Relaxed structures from a DFT study of the Si-terminated fluorite CoSi2(111) / 11.4 C atoms per nm² / Si-terminated fluorite CoSi2(111) junction

They can include metastable forms and reference structures, such as a clean host or a free molecule. Learned potentials proposed many of the starting structures, and made any amorphous part.

The stack (C7Co42Si84), relaxed in r2SCAN under constraints:
133
Lattice="6.5102 0 0 -3.2551 9.3966 0 0 0 41" pbc="T T F"
Si 2.17 0 6.5
Si 5.425 1.879 6.5
Si 2.17 3.759 6.5
Si -1.085 5.638 6.5
Si 2.17 7.517 6.5
Co 0 0 7.267
Co 3.255 1.879 7.267
Co 0 3.759 7.267
Co 3.255 5.638 7.267
Co 0 7.517 7.267
Si 4.34 0 8.034
Si 1.085 1.879 8.034
Si 4.34 3.759 8.034
Si 1.085 5.638 8.034
Si -2.17 7.517 8.034
Si 0 0 9.569
Si 3.255 1.879 9.569
Si 0 3.759 9.569
Si 3.255 5.638 9.569
Si 0 7.517 9.569
Co 4.34 0 10.336
Co 1.085 1.879 10.336
Co 4.34 3.759 10.336
Co 1.085 5.638 10.336
Co -2.17 7.517 10.336
Si 2.17 0 11.103
Si 5.425 1.879 11.103
Si 2.17 3.759 11.103
Si -1.085 5.638 11.103
Si 2.17 7.517 11.103
Si 4.351 0.008 12.617
Si 1.103 1.898 12.633
Si 4.326 3.775 12.639
Si 1.066 5.629 12.631
Si -2.177 7.485 12.634
Co 5.44 1.909 13.415
Co 2.141 7.492 13.412
Co -1.069 9.379 13.372
Co 2.156 3.789 13.455
Co -1.081 5.623 13.463
Si -3.251 9.387 14.01
Si 3.254 1.884 14.103
Si 0.014 3.771 14.243
Si 3.257 5.651 14.22
Si -0.023 7.51 14.192
Si 2.136 0.003 15.613
Si 5.399 2.001 15.688
Si 2.153 3.853 15.74
Si -1.096 5.611 15.711
Si 2.103 7.497 15.671
Co 6.409 0.053 16.214
Co 3.225 1.911 16.36
Co 3.326 5.726 16.586
Co -0.084 7.5 16.605
Co 0.056 3.762 16.715
Si 4.31 0.054 16.915
Si 1.046 1.759 17.002
Si -2.255 7.722 17.067
Si 4.255 3.653 17.307
Si 1.079 5.731 17.317
Co -1.036 5.434 18.16
Co 2.227 3.05 18.401
C 2.427 6.293 18.393
C 0.443 8.9 18.68
C 2.676 7.594 19.023
C -2.4 8.092 18.965
C 1.872 8.833 18.994
Si 0.15 3.721 19.118
Si 3.351 4.956 19.225
Si 2.631 1.087 19.3
Si -0.65 7.364 19.255
C 0.841 0.018 19.59
C 5.953 0.459 19.637
Si 2.127 3.426 20.722
Si -1.136 5.389 20.657
Si 5.323 1.71 20.822
Si 2.135 7.218 20.962
Si -1.183 9.141 21.238
Co -0.067 3.548 21.371
Co 3.209 1.593 21.521
Co 3.229 5.302 21.511
Co -0.09 7.25 21.501
Co 3.185 9.184 21.613
Si 4.284 3.485 22.332
Si 1.031 5.352 22.289
Si 0.998 1.71 22.351
Si -2.264 7.191 22.355
Si 1.057 9.122 22.382
Si -0.071 3.521 23.799
Si 3.192 5.352 23.845
Si 3.187 1.624 23.859
Si -0.072 7.239 23.85
Si 3.182 9.142 23.896
Co 1.008 1.649 24.611
Co 4.289 3.487 24.609
Co 1.022 5.368 24.59
Co -2.249 7.248 24.618
Co 1 9.127 24.631
Si 5.352 1.614 25.383
Si 2.113 3.506 25.381
Si -1.148 5.372 25.377
Si 2.09 7.244 25.376
Si -1.173 9.144 25.378
Si 1.014 1.622 26.917
Si 4.269 3.501 26.917
Si 1.014 5.38 26.917
Si -2.241 7.26 26.917
Si 1.014 9.139 26.917
Co 5.354 1.622 27.684
Co 2.099 3.501 27.684
Co -1.156 5.38 27.684
Co 2.099 7.26 27.684
Co -1.156 9.139 27.684
Si 3.184 1.622 28.452
Si -0.071 3.501 28.452
Si 3.184 5.38 28.452
Si -0.071 7.26 28.452
Si 3.184 9.139 28.452
Si 5.354 1.622 29.986
Si 2.099 3.501 29.986
Si -1.156 5.38 29.986
Si 2.099 7.26 29.986
Si -1.156 9.139 29.986
Co 3.184 1.622 30.753
Co -0.071 3.501 30.753
Co 3.184 5.38 30.753
Co -0.071 7.26 30.753
Co 3.184 9.139 30.753
Si 1.014 1.622 31.521
Si 4.269 3.501 31.521
Si 1.014 5.38 31.521
Si -2.241 7.26 31.521
Si 1.014 9.139 31.521

The stack (C7Co41Si82), relaxed in r2SCAN under constraints:
130
Lattice="6.5102 0 0 -3.2551 9.3966 0 0 0 41" pbc="T T F"
Si 2.17 0 6.5
Si 5.425 1.879 6.5
Si 2.17 3.759 6.5
Si -1.085 5.638 6.5
Si 2.17 7.517 6.5
Co 0 0 7.267
Co 3.255 1.879 7.267
Co 0 3.759 7.267
Co 3.255 5.638 7.267
Co 0 7.517 7.267
Si 4.34 0 8.034
Si 1.085 1.879 8.034
Si 4.34 3.759 8.034
Si 1.085 5.638 8.034
Si -2.17 7.517 8.034
Si 0 0 9.569
Si 3.255 1.879 9.569
Si 0 3.759 9.569
Si 3.255 5.638 9.569
Si 0 7.517 9.569
Co 4.34 0 10.336
Co 1.085 1.879 10.336
Co 4.34 3.759 10.336
Co 1.085 5.638 10.336
Co -2.17 7.517 10.336
Si 2.17 0 11.103
Si 5.425 1.879 11.103
Si 2.17 3.759 11.103
Si -1.085 5.638 11.103
Si 2.17 7.517 11.103
Si 4.329 0.003 12.637
Si 1.073 1.863 12.637
Si 4.344 3.756 12.628
Si 1.094 5.64 12.625
Si -2.166 7.543 12.637
Co 5.402 1.87 13.431
Co 2.172 3.739 13.392
Co -1.07 5.652 13.388
Co 2.162 7.527 13.411
Co 2.174 0.018 13.469
Si -0.009 3.738 14.144
Si 3.252 5.642 14.115
Si -0.002 0.013 14.188
Si 3.26 1.87 14.246
Si 0 7.543 14.199
Si 2.176 3.717 15.583
Si -1.08 5.634 15.572
Si 5.413 1.856 15.713
Si 2.171 7.534 15.653
Si 2.179 0.042 15.762
Co 3.278 5.662 16.433
Co 6.451 0.004 16.511
Co -0.027 3.739 16.483
Co 0.031 7.566 16.624
Co 3.251 1.916 16.699
Si 1.09 5.647 16.999
Si 4.335 3.754 17.164
Si -2.193 7.578 17.155
Si 4.371 0.065 17.295
Si 1.118 1.792 17.471
Co 2.095 3.854 17.857
Co -1.135 5.674 17.903
C -2.947 8.73 18.497
C 3.987 1.286 18.702
Si 3.178 5.585 18.733
Si 0.016 3.923 18.774
Si 0.288 7.276 18.85
C 0.978 0.57 19.004
C 2.077 6.94 19.486
C 2.752 8.209 19.528
Si 2.736 0.223 19.702
Si 5.316 2.081 19.833
Si 2.123 3.805 20.201
Si -1.255 5.799 20.237
C 0.22 0.903 20.302
C 2.852 9.011 20.754
Co 3.38 1.991 20.915
Co -0.271 7.747 20.943
Co -0.114 3.945 20.967
Co 3.033 5.795 20.958
Si 1.134 2.029 21.59
Si 4.385 0.028 21.713
Si 4.239 3.961 21.717
Si 0.925 5.803 21.736
Si -2.389 7.71 21.703
Si 3.246 2.01 23.193
Si 3.177 5.787 23.243
Si -0.039 7.67 23.232
Si -0.064 3.905 23.251
Si -0.034 0.144 23.482
Co 1.045 1.992 23.895
Co 4.335 0.144 23.974
Co 4.275 3.899 23.994
Co 1.019 5.782 24.013
Co -2.22 7.686 23.976
Si 2.174 0.153 24.792
Si 5.378 2.052 24.79
Si 2.101 3.882 24.756
Si -1.155 5.789 24.764
Si 2.116 7.633 24.797
Si 4.296 0.147 26.303
Si 1.041 2.027 26.303
Si 4.296 3.906 26.303
Si 1.041 5.785 26.303
Si -2.214 7.665 26.303
Co 2.126 0.147 27.07
Co 5.381 2.027 27.07
Co 2.126 3.906 27.07
Co -1.129 5.785 27.07
Co 2.126 7.665 27.07
Si -0.044 0.147 27.837
Si 3.211 2.027 27.837
Si -0.044 3.906 27.837
Si 3.211 5.785 27.837
Si -0.044 7.665 27.837
Si 2.126 0.147 29.372
Si 5.381 2.027 29.372
Si 2.126 3.906 29.372
Si -1.129 5.785 29.372
Si 2.126 7.665 29.372
Co -0.044 0.147 30.139
Co 3.211 2.027 30.139
Co -0.044 3.906 30.139
Co 3.211 5.785 30.139
Co -0.044 7.665 30.139
Si 4.296 0.147 30.906
Si 1.041 2.027 30.906
Si 4.296 3.906 30.906
Si 1.041 5.785 30.906
Si -2.214 7.665 30.906

The stack (C7Co41Si82), relaxed in r2SCAN under constraints:
130
Lattice="6.5102 0 0 -3.2551 9.3966 0 0 0 41" pbc="T T F"
Si 2.17 0 6.5
Si 5.425 1.879 6.5
Si 2.17 3.759 6.5
Si -1.085 5.638 6.5
Si 2.17 7.517 6.5
Co 0 0 7.267
Co 3.255 1.879 7.267
Co 0 3.759 7.267
Co 3.255 5.638 7.267
Co 0 7.517 7.267
Si 4.34 0 8.034
Si 1.085 1.879 8.034
Si 4.34 3.759 8.034
Si 1.085 5.638 8.034
Si -2.17 7.517 8.034
Si 0 0 9.569
Si 3.255 1.879 9.569
Si 0 3.759 9.569
Si 3.255 5.638 9.569
Si 0 7.517 9.569
Co 4.34 0 10.336
Co 1.085 1.879 10.336
Co 4.34 3.759 10.336
Co 1.085 5.638 10.336
Co -2.17 7.517 10.336
Si 2.17 0 11.103
Si 5.425 1.879 11.103
Si 2.17 3.759 11.103
Si -1.085 5.638 11.103
Si 2.17 7.517 11.103
Si 4.335 0.005 12.636
Si 1.076 1.868 12.637
Si 4.337 3.757 12.629
Si 1.089 5.643 12.628
Si -2.166 7.54 12.637
Co 5.405 1.876 13.427
Co 2.164 3.745 13.399
Co -1.077 5.647 13.392
Co 2.163 7.527 13.411
Co 2.181 0.016 13.455
Si 3.248 5.641 14.125
Si 0.005 0.014 14.171
Si 3.257 1.876 14.238
Si -0.012 3.741 14.159
Si -0.002 7.536 14.192
Si 2.168 3.719 15.6
Si -1.087 5.631 15.582
Si 2.186 0.035 15.744
Si 5.421 1.861 15.701
Si 2.178 7.524 15.653
Co 6.483 0.005 16.479
Co -0.035 3.731 16.516
Co 3.267 5.659 16.45
Co 0.024 7.547 16.605
Co 3.248 1.914 16.672
Si 1.08 5.64 17.027
Si 4.392 0.024 17.19
Si 4.324 3.749 17.193
Si -2.191 7.592 17.175
Si 1.112 1.801 17.464
Co 2.093 3.85 17.9
Co -1.15 5.687 17.912
C -2.928 8.758 18.517
C 4.013 1.217 18.557
Si 3.15 5.611 18.749
Si -0.022 3.932 18.802
Si 0.257 7.325 18.847
C 0.959 0.622 19.028
C 2.051 6.984 19.47
C 2.74 8.244 19.528
Si 2.757 0.37 19.7
Si 5.169 2.061 19.827
Si -1.296 5.854 20.244
C 0.161 0.958 20.299
Si 2.082 3.83 20.256
C 2.812 9.057 20.749
Co -0.309 7.812 20.944
Co -0.189 3.981 20.991
Co 2.975 5.856 20.973
Co 3.314 2.055 21.15
Si 1.044 2.075 21.629
Si 4.354 0.062 21.731
Si -2.428 7.763 21.727
Si 4.175 4.063 21.758
Si 0.862 5.845 21.757
Si -0.12 7.72 23.246
Si -0.136 3.959 23.284
Si 3.099 5.848 23.269
Si 3.138 2.067 23.359
Si 6.399 0.193 23.518
Co 4.256 0.188 24.002
Co 0.945 2.046 23.953
Co 4.201 3.958 24.032
Co 0.941 5.839 24.041
Co -2.297 7.737 24.008
Si 2.09 0.193 24.836
Si 5.297 2.101 24.839
Si 2.017 3.945 24.803
Si -1.229 5.845 24.801
Si 2.038 7.683 24.836
Si 4.217 0.197 26.342
Si 0.962 2.076 26.342
Si 4.217 3.955 26.342
Si 0.962 5.835 26.342
Si -2.293 7.714 26.342
Co 2.047 0.197 27.109
Co 5.303 2.076 27.109
Co 2.047 3.955 27.109
Co -1.208 5.835 27.109
Co 2.047 7.714 27.109
Si 6.388 0.197 27.877
Si 3.132 2.076 27.877
Si -0.123 3.955 27.877
Si 3.132 5.835 27.877
Si -0.123 7.714 27.877
Si 2.047 0.197 29.411
Si 5.303 2.076 29.411
Si 2.047 3.955 29.411
Si -1.208 5.835 29.411
Si 2.047 7.714 29.411
Co 6.388 0.197 30.178
Co 3.132 2.076 30.178
Co -0.123 3.955 30.178
Co 3.132 5.835 30.178
Co -0.123 7.714 30.178
Si 4.217 0.197 30.946
Si 0.962 2.076 30.946
Si 4.217 3.955 30.946
Si 0.962 5.835 30.946
Si -2.293 7.714 30.946

The stack (C7Co41Si82), relaxed in r2SCAN under constraints:
130
Lattice="6.5102 0 0 -3.2551 9.3966 0 0 0 41" pbc="T T F"
Si 2.17 0 6.5
Si 5.425 1.879 6.5
Si 2.17 3.759 6.5
Si -1.085 5.638 6.5
Si 2.17 7.517 6.5
Co 0 0 7.267
Co 3.255 1.879 7.267
Co 0 3.759 7.267
Co 3.255 5.638 7.267
Co 0 7.517 7.267
Si 4.34 0 8.034
Si 1.085 1.879 8.034
Si 4.34 3.759 8.034
Si 1.085 5.638 8.034
Si -2.17 7.517 8.034
Si 0 0 9.569
Si 3.255 1.879 9.569
Si 0 3.759 9.569
Si 3.255 5.638 9.569
Si 0 7.517 9.569
Co 4.34 0 10.336
Co 1.085 1.879 10.336
Co 4.34 3.759 10.336
Co 1.085 5.638 10.336
Co -2.17 7.517 10.336
Si 2.17 0 11.103
Si 5.425 1.879 11.103
Si 2.17 3.759 11.103
Si -1.085 5.638 11.103
Si 2.17 7.517 11.103
Si 4.339 0.01 12.646
Si 1.081 1.877 12.636
Si 4.334 3.751 12.634
Si 1.093 5.65 12.624
Si -2.157 7.518 12.631
Co 2.156 0.006 13.429
Co 5.424 1.888 13.438
Co 2.157 3.766 13.4
Co -1.065 5.625 13.398
Co 2.185 7.525 13.408
Si 3.269 5.648 14.142
Si 0.012 7.53 14.148
Si 6.489 0.014 14.193
Si 3.253 1.881 14.175
Si -0.001 3.736 14.206
Si 2.169 3.79 15.609
Si -1.057 5.588 15.604
Si 2.12 0.027 15.69
Si 5.405 1.881 15.742
Si 2.197 7.51 15.659
Co 3.184 1.939 16.471
Co 3.338 5.644 16.477
Co 0.05 7.478 16.477
Co 3.131 9.38 16.539
Co -0.012 3.729 16.656
Si 1.15 5.643 17.057
Si 4.119 0.07 17.202
Si -2.069 7.624 17.165
Si 4.343 3.677 17.259
Si 1.124 1.845 17.382
Co 2.168 3.854 18.009
Co -1.097 5.739 17.986
C -2.687 8.745 18.5
Si 3.265 5.633 18.805
Si 0.073 4.095 18.949
Si 0.278 7.327 18.865
C 0.742 0.77 18.976
C 2.627 8.293 19.092
C 2.105 7.004 19.225
C 0.389 9.21 19.297
C 5.066 0.043 19.403
C 5.914 1.143 19.557
Si 2.288 0.783 20.134
Si 2.09 4.161 20.413
Si -1.234 6.092 20.364
Si 5.251 2.454 20.608
Co 3.047 6.254 21.036
Co -0.218 8.113 21.106
Co -0.132 4.247 21.163
Co 3.132 2.422 21.322
Si 0.916 6.203 21.938
Si -2.281 8.049 21.938
Si 4.159 4.389 21.97
Si 4.047 0.547 22.118
Si 0.98 2.487 22.067
Si -0.163 0.596 23.419
Si 3.083 6.228 23.417
Si -0.149 4.36 23.505
Si -0.173 8.055 23.454
Si 3.1 2.481 23.597
Co 4.187 4.378 24.249
Co 0.932 6.228 24.239
Co -2.345 8.117 24.199
Co 4.186 0.559 24.293
Co 0.913 2.455 24.291
Si 2.003 0.568 25.049
Si 5.258 2.473 25.044
Si 2.007 4.352 25.039
Si -1.251 6.251 25.025
Si 2.021 8.086 25.044
Si 4.174 0.591 26.568
Si 0.919 2.47 26.568
Si 4.174 4.35 26.568
Si 0.919 6.229 26.568
Si -2.336 8.108 26.568
Co 2.004 0.591 27.335
Co 5.259 2.47 27.335
Co 2.004 4.35 27.335
Co -1.251 6.229 27.335
Co 2.004 8.108 27.335
Si -0.166 0.591 28.102
Si 3.089 2.47 28.102
Si -0.166 4.35 28.102
Si 3.089 6.229 28.102
Si -0.166 8.108 28.102
Si 2.004 0.591 29.637
Si 5.259 2.47 29.637
Si 2.004 4.35 29.637
Si -1.251 6.229 29.637
Si 2.004 8.108 29.637
Co -0.166 0.591 30.404
Co 3.089 2.47 30.404
Co -0.166 4.35 30.404
Co 3.089 6.229 30.404
Co -0.166 8.108 30.404
Si 4.174 0.591 31.171
Si 0.919 2.47 31.171
Si 4.174 4.35 31.171
Si 0.919 6.229 31.171
Si -2.336 8.108 31.171

The stack (C7Co42Si84), relaxed in r2SCAN under constraints:
133
Lattice="6.5102 0 0 -3.2551 9.3966 0 0 0 41" pbc="T T F"
Si 2.17 0 6.5
Si 5.425 1.879 6.5
Si 2.17 3.759 6.5
Si -1.085 5.638 6.5
Si 2.17 7.517 6.5
Co 0 0 7.267
Co 3.255 1.879 7.267
Co 0 3.759 7.267
Co 3.255 5.638 7.267
Co 0 7.517 7.267
Si 4.34 0 8.034
Si 1.085 1.879 8.034
Si 4.34 3.759 8.034
Si 1.085 5.638 8.034
Si -2.17 7.517 8.034
Si 0 0 9.569
Si 3.255 1.879 9.569
Si 0 3.759 9.569
Si 3.255 5.638 9.569
Si 0 7.517 9.569
Co 4.34 0 10.336
Co 1.085 1.879 10.336
Co 4.34 3.759 10.336
Co 1.085 5.638 10.336
Co -2.17 7.517 10.336
Si 2.17 0 11.103
Si 5.425 1.879 11.103
Si 2.17 3.759 11.103
Si -1.085 5.638 11.103
Si 2.17 7.517 11.103
Si 4.35 0.015 12.637
Si 1.093 1.876 12.633
Si 4.326 3.773 12.642
Si 1.08 5.647 12.633
Si -2.166 7.505 12.641
Co 5.437 1.91 13.411
Co 2.142 3.768 13.424
Co -1.076 5.638 13.431
Co 2.17 7.52 13.401
Co -1.075 9.383 13.397
Si 0.005 0.008 14.134
Si 3.248 1.886 14.125
Si -0.007 3.772 14.228
Si 3.257 5.639 14.169
Si 0.005 7.512 14.19
Si 5.478 1.909 15.671
Si 2.126 3.779 15.697
Si -1.088 5.615 15.705
Si 2.173 7.483 15.651
Si -1.098 9.373 15.66
Co 6.492 0.025 16.444
Co 3.244 1.874 16.409
Co 3.288 5.667 16.467
Co 0.012 7.478 16.578
Co -0.053 3.774 16.708
Si 4.35 0.043 16.902
Si 1.135 1.916 17.111
Si 4.259 3.652 17.088
Si -2.151 7.53 17.111
Si 1.073 5.61 17.215
C 3.314 8.498 18.282
C 3.583 4.682 18.432
C 2.457 5.536 18.441
Si 0.387 8.119 18.742
Si 3.95 1.361 18.89
Si 0.784 0.624 19.068
Si -0.274 3.991 19.107
C 2.265 7.924 19.162
C 4.559 5.1 19.432
C 2.659 6.521 19.506
C 4.068 6.342 19.988
Co 5.809 1.92 20.229
Co 2.68 0.084 20.291
Si 1.797 9.122 20.659
Si 1.592 1.98 21.052
Si 4.781 3.829 21.104
Si 1.574 5.828 21.078
Si -1.679 7.598 21.092
Co 0.508 3.869 21.452
Co 0.513 0.121 21.742
Co 3.753 1.92 21.701
Co 0.447 7.66 21.81
Co 3.74 5.639 21.891
Si 2.625 3.794 22.5
Si -0.561 5.721 22.527
Si 2.637 0.125 22.641
Si -0.579 1.962 22.567
Si 2.657 7.62 22.578
Si 3.74 1.972 24.038
Si 0.493 3.852 23.968
Si 0.486 0.09 24.067
Si 3.748 5.73 24.135
Si 0.503 7.61 24.093
Co -0.594 1.995 24.798
Co 2.632 3.835 24.791
Co -0.571 5.705 24.803
Co 2.668 7.617 24.841
Co 2.663 0.094 24.854
Si 4.839 0.109 25.604
Si 1.565 1.969 25.601
Si 4.813 3.848 25.593
Si 1.584 5.725 25.6
Si -1.661 7.595 25.602
Si 2.659 0.086 27.13
Si -0.596 1.965 27.13
Si 2.659 3.845 27.13
Si -0.596 5.724 27.13
Si 2.659 7.603 27.13
Co 4.829 0.086 27.897
Co 1.574 1.965 27.897
Co 4.829 3.845 27.897
Co 1.574 5.724 27.897
Co -1.681 7.603 27.897
Si 0.489 0.086 28.664
Si 3.744 1.965 28.664
Si 0.489 3.845 28.664
Si 3.744 5.724 28.664
Si 0.489 7.603 28.664
Si 4.829 0.086 30.199
Si 1.574 1.965 30.199
Si 4.829 3.845 30.199
Si 1.574 5.724 30.199
Si -1.681 7.603 30.199
Co 0.489 0.086 30.966
Co 3.744 1.965 30.966
Co 0.489 3.845 30.966
Co 3.744 5.724 30.966
Co 0.489 7.603 30.966
Si 2.659 0.086 31.733
Si -0.596 1.965 31.733
Si 2.659 3.845 31.733
Si -0.596 5.724 31.733
Si 2.659 7.603 31.733

The stack (C7Co43Si86), relaxed in r2SCAN under constraints:
136
Lattice="6.5102 0 0 -3.2551 9.3966 0 0 0 41" pbc="T T F"
Si 2.17 0 6.5
Si 5.425 1.879 6.5
Si 2.17 3.759 6.5
Si -1.085 5.638 6.5
Si 2.17 7.517 6.5
Co 0 0 7.267
Co 3.255 1.879 7.267
Co 0 3.759 7.267
Co 3.255 5.638 7.267
Co 0 7.517 7.267
Si 4.34 0 8.034
Si 1.085 1.879 8.034
Si 4.34 3.759 8.034
Si 1.085 5.638 8.034
Si -2.17 7.517 8.034
Si 0 0 9.569
Si 3.255 1.879 9.569
Si 0 3.759 9.569
Si 3.255 5.638 9.569
Si 0 7.517 9.569
Co 4.34 0 10.336
Co 1.085 1.879 10.336
Co 4.34 3.759 10.336
Co 1.085 5.638 10.336
Co -2.17 7.517 10.336
Si 2.17 0 11.103
Si 5.425 1.879 11.103
Si 2.17 3.759 11.103
Si -1.085 5.638 11.103
Si 2.17 7.517 11.103
Si 1.108 1.904 12.631
Si 4.34 3.763 12.633
Si 1.064 5.647 12.641
Si -2.179 7.522 12.639
Si 1.099 9.363 12.633
Co 2.176 0.002 13.385
Co 5.426 1.867 13.359
Co 2.195 3.81 13.443
Co -1.122 5.65 13.431
Co 2.18 7.477 13.475
Si 3.258 1.885 14.109
Si -0.01 3.758 14.065
Si -0.014 7.521 14.124
Si -3.247 9.394 14.119
Si 3.275 5.648 14.322
Si 5.39 1.85 15.63
Si 2.208 3.828 15.75
Si -1.065 5.636 15.74
Si -1.102 9.391 15.672
Si 2.256 7.473 15.812
Co 0.029 3.705 16.319
Co 6.479 0.036 16.41
Co 3.224 1.891 16.403
Co 0.044 7.52 16.366
Co 3.37 5.644 16.896
Si 4.407 3.688 17.066
Si 1.084 1.86 17.164
Si 1.063 5.642 17.189
Si -2.055 7.608 17.22
Si 1.031 9.387 17.204
Si -0.046 3.582 18.557
Si 6.338 0.17 18.672
Si 3.165 1.87 18.681
C 4.526 3.379 18.973
C 0.575 5.26 18.976
C 3.649 5.665 19.002
C -2.302 8.043 19.041
Co 4.228 0.061 19.517
Co 1.02 1.911 19.536
C 3.955 4.505 19.678
C 3.534 6.934 19.754
Si 5.276 1.919 20.138
C 0.732 5.912 20.119
Si -1.185 9.106 20.102
Si 1.712 7.485 20.288
Co 2.904 1.678 21.061
Si 3.789 3.912 21.485
Si 3.942 7.224 21.728
Si 0.666 1.761 21.799
Si 0.778 9.206 21.826
Si 0.711 5.481 21.925
Co 4.974 1.9 22.391
Co -1.483 9.182 22.371
Co 1.826 3.541 22.517
Co -1.462 5.432 22.632
Co 1.812 7.424 22.636
Si -0.323 3.602 23.316
Si 2.856 5.491 23.286
Si -0.39 7.353 23.281
Si 2.885 9.327 23.262
Si 2.849 1.67 23.374
Si 5.044 1.741 24.792
Si 1.794 3.599 24.819
Si -1.469 9.218 24.783
Si -1.47 5.479 24.879
Si 1.786 7.362 24.9
Co 2.873 1.707 25.588
Co -0.37 3.589 25.591
Co 2.871 5.468 25.589
Co -0.392 7.367 25.583
Co 2.885 9.273 25.552
Si 0.715 1.725 26.363
Si 3.966 3.589 26.362
Si 0.696 5.481 26.362
Si 3.948 7.374 26.357
Si 0.715 9.239 26.362
Si 2.876 1.725 27.892
Si -0.379 3.604 27.892
Si 2.876 5.483 27.892
Si -0.379 7.363 27.892
Si 2.876 9.242 27.892
Co 0.706 1.725 28.659
Co 3.961 3.604 28.659
Co 0.706 5.483 28.659
Co -2.549 7.363 28.659
Co 0.706 9.242 28.659
Si 5.046 1.725 29.426
Si 1.791 3.604 29.426
Si -1.464 5.483 29.426
Si 1.791 7.363 29.426
Si -1.464 9.242 29.426
Si 0.706 1.725 30.961
Si 3.961 3.604 30.961
Si 0.706 5.483 30.961
Si -2.549 7.363 30.961
Si 0.706 9.242 30.961
Co 5.046 1.725 31.728
Co 1.791 3.604 31.728
Co -1.464 5.483 31.728
Co 1.791 7.363 31.728
Co -1.464 9.242 31.728
Si 2.876 1.725 32.495
Si -0.379 3.604 32.495
Si 2.876 5.483 32.495
Si -0.379 7.363 32.495
Si 2.876 9.242 32.495

The stack (C7Co43Si86), relaxed in r2SCAN under constraints:
136
Lattice="6.5102 0 0 -3.2551 9.3966 0 0 0 41" pbc="T T F"
Si 2.17 0 6.5
Si 5.425 1.879 6.5
Si 2.17 3.759 6.5
Si -1.085 5.638 6.5
Si 2.17 7.517 6.5
Co 0 0 7.267
Co 3.255 1.879 7.267
Co 0 3.759 7.267
Co 3.255 5.638 7.267
Co 0 7.517 7.267
Si 4.34 0 8.034
Si 1.085 1.879 8.034
Si 4.34 3.759 8.034
Si 1.085 5.638 8.034
Si -2.17 7.517 8.034
Si 0 0 9.569
Si 3.255 1.879 9.569
Si 0 3.759 9.569
Si 3.255 5.638 9.569
Si 0 7.517 9.569
Co 4.34 0 10.336
Co 1.085 1.879 10.336
Co 4.34 3.759 10.336
Co 1.085 5.638 10.336
Co -2.17 7.517 10.336
Si 2.17 0 11.103
Si 5.425 1.879 11.103
Si 2.17 3.759 11.103
Si -1.085 5.638 11.103
Si 2.17 7.517 11.103
Si 4.348 0.021 12.637
Si 1.092 1.878 12.637
Si 4.319 3.762 12.643
Si 1.085 5.629 12.635
Si -2.164 7.515 12.641
Co 2.181 0.005 13.415
Co 5.442 1.906 13.414
Co 2.152 3.752 13.449
Co -1.082 5.627 13.405
Co 2.16 7.517 13.38
Si -3.254 9.393 14.136
Si 3.264 1.879 14.184
Si 0.007 3.769 14.228
Si 3.24 5.644 14.165
Si 0.001 7.518 14.169
Si -1.066 5.643 15.628
Si 2.147 7.506 15.631
Si 5.498 1.887 15.662
Si 2.108 3.747 15.747
Si -1.08 9.381 15.689
Co 6.497 0.006 16.457
Co 3.352 1.849 16.533
Co 3.228 5.643 16.469
Co -0.055 7.475 16.504
Co -0.007 3.769 16.684
Si 4.282 3.817 16.898
Si -2.198 7.488 17.109
Si 1.037 9.289 17.133
Si 1.165 1.818 17.15
Si 1.228 5.91 17.47
Co -1.055 5.562 18.029
Si 4.225 2.031 18.639
Si 2.958 8.788 18.609
C -0.459 2.734 18.703
C 0.849 1.995 19.085
C -0.362 4.093 19.127
Co 3.407 6.645 19.108
Co 0.725 7.828 19.101
C 1.725 3.104 19.634
C 0.684 0.621 19.739
C 3.17 3.08 19.817
C 0.914 4.271 19.846
Si 4.302 4.659 19.943
Si -1.524 8.193 19.972
Si 4.579 0.308 20.144
Si 1.529 6.059 20.188
Si 3.604 6.338 21.547
Si 0.389 7.996 21.58
Si 0.408 0.627 21.659
Si 3.54 2.546 21.696
Si 0.419 4.339 21.833
Co 4.66 0.602 22.276
Co 4.729 4.442 22.268
Co -1.761 8.104 22.299
Co 1.492 6.246 22.436
Co 1.43 2.462 22.6
Si 2.542 0.57 23.14
Si -0.784 2.492 23.073
Si 2.574 8.15 23.133
Si 2.589 4.377 23.168
Si -0.697 6.264 23.171
Si 4.722 0.603 24.636
Si 4.737 4.382 24.639
Si 1.484 6.25 24.72
Si -1.774 8.12 24.654
Si 1.5 2.488 24.798
Co 2.567 0.593 25.437
Co -0.701 2.488 25.385
Co -0.695 6.244 25.449
Co 2.569 8.143 25.423
Co 2.585 4.371 25.455
Si 0.388 0.613 26.208
Si 3.662 2.477 26.208
Si 0.389 4.364 26.205
Si 3.651 6.262 26.204
Si 0.4 8.122 26.201
Si 2.567 0.61 27.74
Si -0.688 2.49 27.74
Si 2.567 4.369 27.74
Si -0.688 6.248 27.74
Si 2.567 8.128 27.74
Co 0.397 0.61 28.507
Co 3.652 2.49 28.507
Co 0.397 4.369 28.507
Co 3.652 6.248 28.507
Co 0.397 8.128 28.507
Si 4.737 0.61 29.274
Si 1.482 2.49 29.274
Si 4.737 4.369 29.274
Si 1.482 6.248 29.274
Si -1.773 8.128 29.274
Si 0.397 0.61 30.809
Si 3.652 2.49 30.809
Si 0.397 4.369 30.809
Si 3.652 6.248 30.809
Si 0.397 8.128 30.809
Co 4.737 0.61 31.576
Co 1.482 2.49 31.576
Co 4.737 4.369 31.576
Co 1.482 6.248 31.576
Co -1.773 8.128 31.576
Si 2.567 0.61 32.343
Si -0.688 2.49 32.343
Si 2.567 4.369 32.343
Si -0.688 6.248 32.343
Si 2.567 8.128 32.343
